Relaxed surfaces of ScNaO2 (P63/mmc)

Miller indices refer to the conventional cell with roughly a = 3.1 Å, c = 10.9 Å. A slab's termination, or an adsorbate's site, needn't be the most stable one. Unless it was free, the lattice is the bulk crystal's, which may come from another functional.

A (0001) slab (4 Na, 8 O and 4 Sc atoms), relaxed in r2SCAN:
16
Lattice="3.1486 0 0 0 5.4536 0 0 0 25.8385" pbc="T T F"
Na 1.574 4.605 7.783
O 0 3.678 9.032
O 1.574 0.862 9.14
Sc 1.574 2.688 10.115
Sc 0 0.01 10.249
O 0 1.838 11.27
O 1.574 4.512 11.31
Na 1.574 0.896 12.946
Na 0 3.623 12.893
O 0 1.785 14.528
O 1.574 4.564 14.569
Sc 1.574 2.736 15.589
Sc 0 5.415 15.723
O 0 3.589 16.699
O 1.574 0.951 16.807
Na 0 1.878 18.056

A (10-12) slab (10 Na, 20 O and 10 Sc atoms), relaxed in r2SCAN:
40
Lattice="3.1486 0 0 0 12.2226 0 0 0 27.2756" pbc="T T F"
O 0 7.724 7.57
Na 0 5.501 8.068
O 1.574 3.695 8.445
Sc 1.574 8.22 8.622
Sc 0 2.465 8.842
O 1.574 0.977 9.098
Na 0 11.469 9.242
O 1.574 6.675 9.942
O 0 9.164 9.946
Na 1.574 4.522 10.781
O 0 2.616 10.869
Sc 1.574 1.209 11.212
Sc 0 7.359 11.171
Na 1.574 10.149 11.529
O 0 12.053 11.526
O 0 5.553 12.338
O 1.574 7.951 12.488
O 1.574 1.419 13.308
Na 0 3.298 13.252
Sc 0 0.028 13.638
Sc 1.574 6.139 13.638
Na 0 8.98 14.024
O 1.574 10.86 13.968
O 1.574 4.328 14.787
O 0 6.726 14.938
O 0 0.225 15.75
Na 1.574 2.13 15.747
Sc 0 4.92 16.105
Sc 1.574 11.07 16.063
O 0 9.663 16.407
Na 1.574 7.757 16.495
O 0 3.115 17.33
O 1.574 5.604 17.334
Na 0 0.809 18.034
O 1.574 11.301 18.178
Sc 0 9.813 18.434
Sc 1.574 4.059 18.654
O 1.574 8.584 18.831
Na 0 6.777 19.207
O 0 4.555 19.706

A (10-11) slab (16 Na, 32 O and 16 Sc atoms), relaxed in r2SCAN:
64
Lattice="6.2973 0 0 1.5743 11.2732 0 0 0 25.4833" pbc="T T F"
Sc 6.298 0.187 7.713
Na 3.202 8.255 7.917
Na 6.245 8.252 7.919
O 4.724 6.541 8.176
O 1.573 6.615 8.263
O 1.449 0.878 8.643
O 4.849 0.878 8.641
O 1.575 9.772 8.709
Sc 3.148 5.425 8.885
Sc 6.297 5.414 8.883
O 4.723 9.57 9.092
Na 3.149 2.236 9.304
O 1.579 4.084 9.374
O 4.718 4.082 9.401
Na 6.295 2.314 9.801
Sc 3.228 10.599 10.054
Sc 6.218 10.6 10.054
Na 1.572 7.735 10.444
Na 4.725 7.731 10.491
O 3.15 5.958 10.836
O 6.296 5.951 10.833
O 6.297 0.14 11.208
O 3.149 0.179 11.194
Sc 1.582 4.605 11.421
Sc 4.715 4.609 11.425
O 3.13 9.084 11.607
O 6.316 9.084 11.607
O 6.297 3.35 12.022
O 3.15 3.366 12.051
Na 1.597 1.548 12.397
Na 4.701 1.551 12.397
Sc 1.574 9.98 12.703
Sc 4.723 9.928 12.78
Na 3.126 7.087 13.087
Na 6.32 7.084 13.086
O 1.573 5.269 13.432
O 4.724 5.285 13.461
O 3.167 10.824 13.876
O 6.279 10.824 13.876
Sc 3.141 4.03 14.062
Sc 6.305 4.026 14.058
O 1.574 8.456 14.289
O 4.723 8.495 14.276
O 1.573 2.677 14.647
O 4.724 2.684 14.65
Na 3.151 0.9 15.039
Na 6.295 0.904 14.992
Sc 3.07 9.309 15.429
Sc 6.376 9.308 15.429
Na 4.725 6.321 15.682
O 3.144 4.551 16.109
O 6.302 4.553 16.082
Na 1.574 6.399 16.179
O 1.574 10.338 16.391
Sc 1.575 3.21 16.598
Sc 4.723 3.221 16.6
O 3.274 7.757 16.84
O 6.172 7.757 16.842
O 4.723 10.136 16.775
O 3.15 2.02 17.22
O 6.296 2.094 17.307
Na 1.521 0.38 17.566
Na 4.775 0.383 17.565
Sc 4.722 8.448 17.771

A (0001) slab (8 Na, 16 O and 8 Sc atoms), relaxed in r2SCAN with the first 18 atoms held:
32
Lattice="3.1486 0 0 0 5.4536 0 0 0 36.7769" pbc="T T F"
Na 1.574 0.909 12.919
Na 0 3.636 12.919
O 0 1.818 14.547
O 1.574 4.545 14.547
Sc 0 0 15.654
Sc 1.574 2.727 15.654
O 1.574 0.909 16.76
O 0 3.636 16.76
Na 0 1.818 18.388
Na 1.574 4.545 18.388
O 1.574 0.909 20.017
O 0 3.636 20.017
Sc 0 0 21.123
Sc 1.574 2.727 21.123
O 0 1.818 22.23
O 1.574 4.545 22.23
Na 1.574 0.909 23.858
Na 0 3.636 23.858
Na 1.574 4.608 7.783
O 0 3.68 9.032
O 1.574 0.868 9.139
Sc 1.574 2.693 10.117
Sc 0 0.012 10.246
O 0 1.84 11.272
O 1.574 4.518 11.307
O 0 1.791 25.47
O 1.574 4.566 25.505
Sc 1.574 2.739 26.531
Sc 0 5.42 26.66
O 0 3.594 27.638
O 1.574 0.953 27.745
Na 0 1.881 28.994
